Relaxed structures: P-3m1 BaMg2As2(0001) on P41212 TeO2(110)

6 cells of BaMg2As2(0001) on 2 of TeO2(110), with [1-100] along [001]; the film is strained by +0.8% and −1.8% in the plane and +0.4% along its normal. The learned potential PET-MAD placed the film on the substrate, for up to three pairs of terminations. DFT then relaxed up to 6 Å on each side of the interface, with the rest of the substrate held and the rest of the film rigid, and the same atoms of each slab alone.

The interface (36 As, 18 Ba, 36 Mg, 96 O and 48 Te atoms), relaxed in r2SCAN+rVV10:
234
Lattice="0 7.6001 0 -13.5083 0 0 0 0 57.6" pbc="T T F"
O -8.707 0.999 6.8
O -1.953 0.999 6.8
Te -13.436 0.448 7.264
Te -6.682 0.448 7.264
Te -10.224 1.982 7.268
Te -3.47 1.982 7.268
O -11.292 0.449 7.533
O -4.538 0.449 7.533
O -13.38 1.951 8.376
O -6.626 1.951 8.376
O -7.098 6.646 8.401
O -0.343 6.646 8.401
O -9.777 2.397 9.079
O -3.023 2.397 9.079
O -10.597 5.323 9.142
O -3.843 5.323 9.142
O -8.072 4.394 9.887
O -1.318 4.394 9.887
O -12.178 3.455 10.229
O -5.424 3.455 10.229
Te -10.144 4.003 10.305
Te -3.39 4.003 10.305
Te -6.894 5.776 10.398
Te -0.14 5.776 10.398
Te -13.394 2.041 10.503
Te -6.64 2.041 10.503
Te -10.146 7.571 10.594
Te -3.392 7.571 10.594
O -12.237 0.549 10.672
O -5.483 0.549 10.672
O -8.149 7.1 10.955
O -1.395 7.1 10.955
O -9.803 1.386 11.818
O -3.049 1.386 11.818
O -10.64 6.176 11.803
O -3.886 6.176 11.803
O -7.152 5.154 12.437
O -0.398 5.154 12.437
O -13.082 2.323 12.578
O -6.328 2.323 12.578
O -8.795 3.311 13.444
O -2.041 3.311 13.444
O -11.467 4.289 13.444
O -4.713 4.289 13.444
Te -6.754 3.8 13.697
Te 0 3.8 13.697
Te -9.977 1.9 13.851
Te -3.223 1.9 13.851
Te -10.286 5.7 13.851
Te -3.531 5.7 13.851
Te -6.754 0 14.005
Te 0 0 14.005
O -8.795 0.489 14.258
O -2.041 0.489 14.258
O -11.467 7.111 14.258
O -4.713 7.111 14.258
O -13.101 1.411 15.187
O -6.347 1.411 15.187
O -7.161 6.189 15.187
O -0.407 6.189 15.187
O -9.724 2.389 15.892
O -2.97 2.389 15.892
O -10.539 5.211 15.892
O -3.784 5.211 15.892
O -12.172 3.311 16.821
O -5.418 3.311 16.821
O -8.09 4.289 16.821
O -1.336 4.289 16.821
Te -10.131 3.8 17.074
Te -3.377 3.8 17.074
Te -13.354 1.9 17.228
Te -6.6 1.9 17.228
Te -6.909 5.7 17.228
Te -0.154 5.7 17.228
Te -10.131 0 17.383
Te -3.377 0 17.383
O -12.172 0.489 17.636
O -5.418 0.489 17.636
O -8.09 7.111 17.636
O -1.336 7.111 17.636
O -9.724 1.411 18.564
O -2.97 1.411 18.564
O -10.539 6.189 18.564
O -3.784 6.189 18.564
O -13.101 2.389 19.269
O -6.347 2.389 19.269
O -7.161 5.211 19.269
O -0.407 5.211 19.269
O -8.795 3.311 20.198
O -2.041 3.311 20.198
O -11.467 4.289 20.198
O -4.713 4.289 20.198
Te -6.754 3.8 20.451
Te 0 3.8 20.451
Te -9.977 1.9 20.605
Te -3.223 1.9 20.605
Te -10.286 5.7 20.605
Te -3.531 5.7 20.605
Te -6.754 0 20.76
Te 0 0 20.76
O -8.795 0.489 21.012
O -2.041 0.489 21.012
O -11.467 7.111 21.012
O -4.713 7.111 21.012
O -7.204 6.115 21.817
O -13.068 1.448 21.901
O -0.362 6.219 21.986
O -6.361 1.265 22.174
O -3.059 2.348 22.608
O -3.869 5.15 22.581
O -9.749 2.355 22.659
O -10.598 5.147 22.673
O -1.367 4.269 23.28
O -8.077 4.261 23.475
O -12.168 3.245 23.827
O -5.429 3.234 23.779
Te -3.317 3.779 23.805
Te -10.13 3.763 23.87
Te -6.878 5.657 23.871
Te -10.097 0.095 24.004
Te -13.392 1.784 23.977
Te -0.243 5.641 23.983
Te -6.613 1.819 24.069
O -12.17 0.39 24.279
O -8.038 7.089 24.283
O -1.317 7.128 24.43
Te -3.317 0.184 24.801
O -5.472 0.63 24.941
O -2.804 1.906 25.199
O -9.739 1.39 25.254
O -10.507 6.321 25.354
O -0.971 4.776 25.785
O -6.908 4.89 25.788
O -13.358 2.038 26.091
O -3.234 7.127 26.563
Te -0.149 3.637 27.024
Te -10.735 7.111 27.122
Te -6.691 4.854 27.629
O -12.067 5.872 27.574
O -6.214 3.073 27.721
O -4.84 5.52 27.744
O -9.22 6.242 27.737
O -1.832 3.233 27.838
Mg -3.281 4.468 28.348
Te -4.308 7.551 28.444
Mg -12.726 5.797 29.385
Mg -1.786 2.068 29.451
Mg -6.494 2.228 29.467
Mg -8.841 6.015 29.607
Mg -10.846 2.214 29.845
As -2.15 6.924 29.793
As -6.412 7.266 30.267
As -4.059 3.091 30.429
As -13.111 3.369 30.474
As -8.652 3.478 30.46
As -10.946 7.312 30.596
Ba -6.34 4.63 32.432
Ba -1.93 4.59 32.43
Ba -4.158 0.734 32.497
Ba -8.593 0.875 32.536
Ba -13.165 0.86 32.594
Ba -10.886 4.681 32.579
As -10.892 2.082 34.642
As -6.389 2.082 34.642
As -1.886 2.082 34.642
As -13.143 5.882 34.642
As -8.64 5.882 34.642
As -4.138 5.882 34.642
Mg -13.143 3.336 35.442
Mg -8.64 3.336 35.442
Mg -4.138 3.336 35.442
Mg -10.892 7.136 35.442
Mg -6.389 7.136 35.442
Mg -1.886 7.136 35.442
Mg -10.892 2.093 37.343
Mg -6.389 2.093 37.343
Mg -1.886 2.093 37.343
Mg -13.143 5.893 37.343
Mg -8.64 5.893 37.343
Mg -4.138 5.893 37.343
As -13.143 3.347 38.142
As -8.64 3.347 38.142
As -4.137 3.347 38.142
As -10.892 7.147 38.142
As -6.389 7.147 38.142
As -1.886 7.147 38.142
Ba -13.143 0.814 40.273
Ba -8.64 0.814 40.273
Ba -4.138 0.814 40.273
Ba -10.892 4.614 40.273
Ba -6.389 4.614 40.273
Ba -1.886 4.614 40.273
As -10.892 2.082 42.403
As -6.389 2.082 42.403
As -1.886 2.082 42.403
As -13.143 5.882 42.403
As -8.64 5.882 42.403
As -4.138 5.882 42.403
Mg -13.143 3.336 43.203
Mg -8.64 3.336 43.203
Mg -4.138 3.336 43.203
Mg -10.892 7.136 43.203
Mg -6.389 7.136 43.203
Mg -1.886 7.136 43.203
Mg -10.892 2.093 45.103
Mg -6.389 2.093 45.103
Mg -1.886 2.093 45.103
Mg -13.143 5.893 45.103
Mg -8.64 5.893 45.103
Mg -4.138 5.893 45.103
As -13.143 3.347 45.903
As -8.64 3.347 45.903
As -4.137 3.347 45.903
As -10.892 7.147 45.903
As -6.389 7.147 45.903
As -1.886 7.147 45.903
Ba -13.141 0.8 48.019
Ba -8.638 0.8 48.019
Ba -4.136 0.8 48.019
Ba -10.89 4.601 48.019
Ba -6.387 4.601 48.019
Ba -1.884 4.601 48.019
As -10.895 2.071 50.224
As -6.392 2.071 50.224
As -1.889 2.071 50.224
As -13.146 5.871 50.224
As -8.643 5.871 50.224
As -4.141 5.871 50.224
Mg -13.148 3.321 50.812
Mg -8.645 3.321 50.812
Mg -4.142 3.321 50.812
Mg -10.896 7.122 50.812
Mg -6.393 7.122 50.812
Mg -1.891 7.122 50.812

The strained slab of P-3m1 BaMg2As2(0001) alone (36 As, 18 Ba and 36 Mg atoms), relaxed in r2SCAN+rVV10:
90
Lattice="0 7.6001 0 -13.5083 0 0 0 0 34.56" pbc="T T F"
Mg -10.887 2.13 6.742
Mg -6.384 2.135 6.742
Mg -1.882 2.132 6.739
Mg -13.139 5.933 6.741
Mg -8.636 5.933 6.742
Mg -4.133 5.934 6.741
As -13.138 3.382 7.334
As -8.636 3.383 7.338
As -4.133 3.383 7.333
As -10.887 7.183 7.335
As -6.383 7.184 7.335
As -1.88 7.183 7.335
Ba -13.134 0.848 9.538
Ba -8.632 0.848 9.535
Ba -4.129 0.849 9.536
Ba -10.883 4.647 9.534
Ba -1.878 4.649 9.534
Ba -6.381 4.65 9.537
As -10.881 2.102 11.651
As -6.378 2.102 11.651
As -1.876 2.102 11.651
As -13.133 5.902 11.651
As -8.63 5.902 11.651
As -4.127 5.902 11.651
Mg -13.133 3.356 12.451
Mg -8.63 3.356 12.451
Mg -4.127 3.356 12.451
Mg -10.881 7.156 12.451
Mg -6.378 7.156 12.451
Mg -1.876 7.156 12.451
Mg -10.881 2.113 14.351
Mg -6.378 2.113 14.351
Mg -1.876 2.113 14.351
Mg -13.133 5.913 14.351
Mg -8.63 5.913 14.351
Mg -4.127 5.913 14.351
As -13.132 3.367 15.151
As -8.63 3.367 15.151
As -4.127 3.367 15.151
As -10.881 7.167 15.151
As -6.378 7.167 15.151
As -1.876 7.167 15.151
Ba -13.133 0.834 17.281
Ba -8.63 0.834 17.281
Ba -4.127 0.834 17.281
Ba -10.881 4.634 17.281
Ba -6.378 4.634 17.281
Ba -1.876 4.634 17.281
As -10.881 2.102 19.411
As -6.378 2.102 19.411
As -1.876 2.102 19.411
As -13.133 5.902 19.411
As -8.63 5.902 19.411
As -4.127 5.902 19.411
Mg -13.133 3.356 20.211
Mg -8.63 3.356 20.211
Mg -4.127 3.356 20.211
Mg -10.881 7.156 20.211
Mg -6.378 7.156 20.211
Mg -1.876 7.156 20.211
Mg -10.881 2.113 22.112
Mg -6.378 2.113 22.112
Mg -1.876 2.113 22.112
Mg -13.133 5.913 22.112
Mg -8.63 5.913 22.112
Mg -4.127 5.913 22.112
As -13.132 3.367 22.912
As -8.63 3.367 22.912
As -4.127 3.367 22.912
As -10.881 7.167 22.912
As -6.378 7.167 22.912
As -1.876 7.167 22.912
Ba -13.131 0.821 25.028
Ba -8.628 0.821 25.028
Ba -4.125 0.821 25.028
Ba -10.879 4.62 25.028
Ba -6.377 4.62 25.028
Ba -1.874 4.62 25.028
As -10.884 2.091 27.233
As -6.382 2.091 27.233
As -1.879 2.091 27.233
As -13.136 5.891 27.233
As -8.633 5.891 27.233
As -4.13 5.891 27.233
Mg -13.137 3.341 27.821
Mg -8.634 3.341 27.821
Mg -4.132 3.341 27.821
Mg -10.886 7.141 27.821
Mg -6.383 7.141 27.821
Mg -1.88 7.141 27.821

The interface (36 As, 18 Ba, 36 Mg, 96 O and 48 Te atoms), relaxed in r2SCAN+rVV10:
234
Lattice="0 7.6001 0 -13.5083 0 0 0 0 57.6" pbc="T T F"
O -8.369 2.938 6.71
O -1.615 2.938 6.71
Te -9.871 2.231 7.406
Te -3.117 2.231 7.406
Te -7.262 7.58 7.515
Te -0.508 7.58 7.515
O -9.163 0.399 7.712
O -2.409 0.399 7.712
O -13.187 1.213 8.632
O -6.433 1.213 8.632
O -7.305 6.059 8.582
O -0.55 6.059 8.582
O -9.71 2.478 9.315
O -2.956 2.478 9.315
O -10.588 5.314 9.418
O -3.834 5.314 9.418
O -12.237 3.252 10.187
O -5.483 3.252 10.187
O -8.152 4.215 10.44
O -1.398 4.215 10.44
Te -10.238 3.938 10.566
Te -3.483 3.938 10.566
Te -13.419 1.886 10.706
Te -6.665 1.886 10.706
Te -6.966 5.653 10.663
Te -0.212 5.653 10.663
Te -10.203 7.555 10.836
Te -3.449 7.555 10.836
O -12.25 0.441 11.136
O -5.496 0.441 11.136
O -8.158 7.076 11.064
O -1.403 7.076 11.064
O -9.763 1.356 12.055
O -3.009 1.356 12.055
O -10.59 6.146 12.053
O -3.836 6.146 12.053
O -13.097 2.395 12.72
O -6.343 2.395 12.72
O -7.132 5.246 12.763
O -0.378 5.246 12.763
O -8.795 3.311 13.677
O -2.041 3.311 13.677
O -11.467 4.289 13.677
O -4.713 4.289 13.677
Te -6.754 3.8 13.93
Te 0 3.8 13.93
Te -9.977 1.9 14.084
Te -3.223 1.9 14.084
Te -10.286 5.7 14.084
Te -3.531 5.7 14.084
Te -6.754 0 14.238
Te 0 0 14.238
O -8.795 0.489 14.491
O -2.041 0.489 14.491
O -11.467 7.111 14.491
O -4.713 7.111 14.491
O -13.101 1.411 15.42
O -6.347 1.411 15.42
O -7.161 6.189 15.42
O -0.407 6.189 15.42
O -9.724 2.389 16.125
O -2.97 2.389 16.125
O -10.539 5.211 16.125
O -3.784 5.211 16.125
O -12.172 3.311 17.054
O -5.418 3.311 17.054
O -8.09 4.289 17.054
O -1.336 4.289 17.054
Te -10.131 3.8 17.307
Te -3.377 3.8 17.307
Te -13.354 1.9 17.461
Te -6.6 1.9 17.461
Te -6.909 5.7 17.461
Te -0.154 5.7 17.461
Te -10.131 0 17.615
Te -3.377 0 17.615
O -12.172 0.489 17.868
O -5.418 0.489 17.868
O -8.09 7.111 17.868
O -1.336 7.111 17.868
O -9.724 1.411 18.797
O -2.97 1.411 18.797
O -10.539 6.189 18.797
O -3.784 6.189 18.797
O -13.101 2.389 19.502
O -6.347 2.389 19.502
O -7.161 5.211 19.502
O -0.407 5.211 19.502
O -8.795 3.311 20.431
O -2.041 3.311 20.431
O -11.467 4.289 20.431
O -4.713 4.289 20.431
Te -6.754 3.8 20.684
Te 0 3.8 20.684
Te -9.977 1.9 20.838
Te -3.223 1.9 20.838
Te -10.286 5.7 20.838
Te -3.531 5.7 20.838
Te -6.754 0 20.992
Te 0 0 20.992
O -8.795 0.489 21.245
O -2.041 0.489 21.245
O -11.467 7.111 21.245
O -4.713 7.111 21.245
O -7.14 6.148 22.12
O -6.329 1.373 22.238
O -13.14 1.463 22.169
O -0.435 6.227 22.199
O -9.721 2.283 22.943
O -2.94 2.395 22.899
O -10.475 5.227 22.877
O -3.8 5.156 22.85
O -8.078 4.188 23.54
O -12.087 3.395 23.647
Te -10.027 3.799 24.041
O -1.282 4.335 23.966
O -5.446 3.283 24.081
Te -3.325 3.828 24.058
Te -13.178 1.962 24.195
Te -6.876 5.515 24.216
Te -10.032 7.551 24.158
Te -6.529 1.745 24.31
Te -0.09 5.777 24.27
O -12.028 0.498 24.427
O -8.069 6.946 24.548
O -5.205 0.488 24.728
O -1.315 7.141 24.797
O -10.585 6.064 25.308
Te -3.221 0.123 25.43
O -3.805 5.992 25.458
O -9.72 0.819 25.836
O -7.455 4.799 26.021
O -12.511 2.539 26.178
O -13.436 5.256 26.28
O -6.725 2.022 26.453
Te -9.91 6.731 27.068
O -3.217 0.106 27.445
Te -7.313 3.478 27.448
Te -12.62 3.966 27.375
O -10.78 4.519 27.548
O -6.087 6.917 27.631
O -11.486 7.388 27.685
O -5.537 4.026 27.9
Te -4.516 5.976 27.903
Mg -2.308 0.189 29.305
Mg -9.886 3.996 29.347
Mg -6.927 7.507 29.335
Mg -11.687 0.013 29.584
Mg -4.841 3.431 29.667
Mg -0.422 3.784 29.981
As -7.152 2.394 30.268
As -9.249 6.361 30.257
As -0.341 6.324 30.38
As -11.673 2.51 30.478
As -2.575 2.489 30.46
As -4.671 6.273 30.462
Ba -9.326 1.247 32.441
Ba -7.125 5.002 32.425
Ba -11.551 5.088 32.522
Ba -4.818 1.232 32.552
Ba -0.324 1.202 32.557
Ba -2.532 5.045 32.583
As -9.317 3.784 34.637
As -4.814 3.784 34.637
As -0.312 3.784 34.637
As -11.569 7.584 34.637
As -7.066 7.584 34.637
As -2.563 7.584 34.637
Mg -11.569 2.53 35.437
Mg -7.066 2.53 35.437
Mg -2.563 2.53 35.437
Mg -9.317 6.33 35.437
Mg -4.814 6.33 35.437
Mg -0.312 6.33 35.437
Mg -9.317 3.773 37.338
Mg -4.814 3.773 37.338
Mg -0.311 3.773 37.338
Mg -11.568 7.573 37.338
Mg -7.066 7.573 37.338
Mg -2.563 7.573 37.338
As -11.568 2.519 38.138
As -7.066 2.519 38.138
As -2.563 2.519 38.138
As -9.317 6.319 38.138
As -4.814 6.319 38.138
As -0.311 6.319 38.138
Ba -9.317 1.251 40.267
Ba -4.814 1.251 40.267
Ba -0.311 1.251 40.267
Ba -11.568 5.051 40.267
Ba -7.066 5.051 40.267
Ba -2.563 5.051 40.267
As -9.317 3.784 42.398
As -4.814 3.784 42.398
As -0.312 3.784 42.398
As -11.569 7.584 42.398
As -7.066 7.584 42.398
As -2.563 7.584 42.398
Mg -11.569 2.53 43.198
Mg -7.066 2.53 43.198
Mg -2.563 2.53 43.198
Mg -9.317 6.33 43.198
Mg -4.814 6.33 43.198
Mg -0.312 6.33 43.198
Mg -9.317 3.773 45.098
Mg -4.814 3.773 45.098
Mg -0.311 3.773 45.098
Mg -11.568 7.573 45.098
Mg -7.066 7.573 45.098
Mg -2.563 7.573 45.098
As -11.568 2.519 45.898
As -7.066 2.519 45.898
As -2.563 2.519 45.898
As -9.317 6.319 45.898
As -4.814 6.319 45.898
As -0.311 6.319 45.898
Ba -9.315 1.265 48.014
Ba -4.812 1.265 48.014
Ba -0.309 1.265 48.014
Ba -11.566 5.065 48.014
Ba -7.064 5.065 48.014
Ba -2.561 5.065 48.014
As -9.32 3.794 50.219
As -4.817 3.794 50.219
As -0.315 3.794 50.219
As -11.572 7.595 50.219
As -7.069 7.595 50.219
As -2.566 7.595 50.219
Mg -11.573 2.544 50.807
Mg -7.07 2.544 50.807
Mg -2.567 2.544 50.807
Mg -9.322 6.344 50.807
Mg -4.819 6.344 50.807
Mg -0.316 6.344 50.807
